Relaxed point defects in NiZnSb (F-43m)

Each is one defect in a periodic cell, named by the atoms that it adds and removes. Nearby atoms may have rearranged, and its site needn't be the most stable one. Unless it was free, the lattice is the bulk crystal's, which may come from another functional.

One interstitial O atom (Ni27OSb27Zn27), relaxed in PBEsol with the lattice free:
82
Lattice="0.017 -8.7903 -8.7937 -8.789 -8.7698 -0.0034 17.5501 17.5607 -17.6013" pbc="T T T"
Zn 10.233 1.465 -24.9
Zn 13.135 4.346 -24.941
Zn 16.107 7.317 -24.938
Ni 11.7 5.857 -23.458
Ni 8.768 2.935 -23.443
Sb 7.322 -1.457 -22.018
Zn 7.311 1.463 -21.996
Zn 10.243 4.395 -21.98
Zn 13.168 7.315 -22
Ni 2.931 -5.843 -20.523
Ni 8.775 5.869 -20.521
Ni 14.643 11.721 -20.526
Zn 13.419 10.032 -19.3
Sb 4.398 -1.486 -19.075
Sb 7.367 1.461 -19.063
Zn 7.307 4.401 -19.058
Sb 10.254 4.399 -19.066
Zn 10.251 7.339 -19.058
O 12.478 10.313 -17.658
Ni 2.928 -2.919 -17.599
Ni 6.025 -0.14 -17.597
Ni 8.807 2.936 -17.599
Zn 7.415 1.452 -16.154
Sb 7.314 4.403 -16.16
Sb 10.257 7.349 -16.157
Zn 1.469 -4.377 -16.134
Zn 4.423 -1.548 -16.139
Sb 4.636 1.2 -15.941
Ni 2.94 -5.851 -14.666
Ni 5.841 2.943 -14.703
Ni 8.782 5.877 -14.695
Ni 2.925 -0.001 -14.642
Zn 1.472 -7.309 -13.211
Sb 1.454 -4.374 -13.228
Sb 4.404 -1.481 -13.192
Sb 7.305 1.449 -13.226
Zn 7.297 4.408 -13.236
Zn 10.244 7.314 -13.203
Sb 10.246 10.258 -13.202
Sb 13.156 13.165 -13.22
Zn 4.375 1.478 -13.109
Ni -0.049 -5.83 -11.797
Ni 5.833 5.853 -11.762
Ni -2.929 -8.783 -11.726
Ni 2.926 -2.928 -11.745
Ni 8.789 8.788 -11.746
Sb -4.411 -13.167 -10.272
Zn -4.385 -10.269 -10.265
Sb -1.452 -10.243 -10.259
Zn -1.459 -7.312 -10.278
Sb 1.393 -7.302 -10.337
Zn 1.4 -4.343 -10.318
Sb 1.472 -1.45 -10.279
Zn 1.48 1.476 -10.267
Sb 4.394 1.461 -10.256
Zn 4.381 4.389 -10.27
Sb 7.298 4.384 -10.288
Zn 7.355 7.273 -10.331
Ni -6.083 -14.48 -8.811
Ni 0.023 -8.772 -8.802
Ni -2.929 -5.848 -8.803
Ni -0.023 -2.908 -8.821
Ni 2.941 -0.005 -8.797
Sb -4.383 -10.256 -7.336
Zn -4.383 -7.319 -7.344
Sb -1.454 -7.313 -7.332
Zn -1.47 -4.409 -7.335
Sb 1.412 -4.334 -7.308
Sb -1.42 -1.509 -7.287
Zn 1.487 -1.458 -7.34
Sb 1.479 1.474 -7.348
Sb 4.386 4.383 -7.343
Ni -2.92 -8.782 -5.866
Ni -2.928 -2.943 -5.853
Ni 0.014 0.004 -5.869
Sb -4.395 -7.302 -4.433
Zn -4.402 -4.389 -4.393
Sb -1.458 -4.386 -4.382
Zn -1.463 -1.457 -4.382
Sb 1.468 -1.463 -4.397
Ni -5.872 -8.774 -2.954
Ni -2.939 -2.935 -0.004
